Sn4N4At3Br (Fmm2)

This crystal was built from HfNAt (Pmmn; itself a constructed crystal) by replacing 25% of the At by Br in an ordered pattern, then replacing Hf by Sn.

How was it computed?
We optimised the atoms and lattice with plane-wave r2SCAN+D3(BJ) in our DFT code, keeping the symmetry. For comparison we relaxed it with the hybrid HSE06+D3(BJ) (our DFT code) and rVV10 (our DFT code).

Computing times, on virtual CPUs of a shared AMD EPYC server
Method | k-points | One run
r2SCAN+D3(BJ) (our DFT code) | 6×6×6 | 3.3 min on 2 CPUs
rVV10 (our DFT code) | 6×6×6 | 2.8 min on 2 CPUs
r2SCAN+SOC (our DFT code) | 6×6×6 | 4.9 min on 6 CPUs
HSE06+D3(BJ) (our DFT code) | 6×6×6 | 6 min on 16 CPUs
One run is the wall time to compute the 12-atom cell from scratch, at fixed geometry with those k-points, plus any analysis of its bands, orbitals and charges, which differs between methods.

The formation energy's elemental references include the Br2 molecule. Spin-orbit coupling splits the 6p bands of At by 2 eV or more, so the gaps, masses and densities of states of a method without it are rough. HSE06+D3(BJ) (our DFT code): In tests on layered crystals, this functional made a layer's own lattice about 1% too small, and put the layers about 3% too close.

Where are the atoms?
The crystal is orthorhombic, Fmm2 (No. 42), with a = 7.460 Å, b = 8.220 Å, c = 19.106 Å. Its sites are N 4a (0, 0, 0.7334), 4a (0, 0, 0.2336), 8b (1/4, 1/4, 0.2695); Sn 8c (0, 0.250, 0.2047), 8d (0.249, 0, 0.2977); Br 4a (0, 0, 0.4060); At 4a (0, 0, 0.9210), 8b (1/4, 1/4, 0.0812).

What does the calculation predict?
Band gap (eV): r2SCAN+D3(BJ) gives 0.44, HSE06+D3(BJ) gives 0.92, rVV10 gives 0.00
Formation energy (eV/atom): r2SCAN+D3(BJ) gives −0.132, HSE06+D3(BJ) gives −0.093, rVV10 gives 0.001
Volume per atom (Å³): r2SCAN+D3(BJ) gives 24.41, HSE06+D3(BJ) gives 23.22, rVV10 gives 25.35
Bulk modulus (GPa): rVV10 gives 39

In r2SCAN+D3(BJ) the valence edge is mainly At p; the conduction edge is mainly Sn s and At p. VdW-DF2 in the program VASP disagrees on the volume per atom, giving 27.65 Å³.

What is known of its stability?
At 0 K, r2SCAN+D3(BJ) finds no imaginary vibration at the zone centre.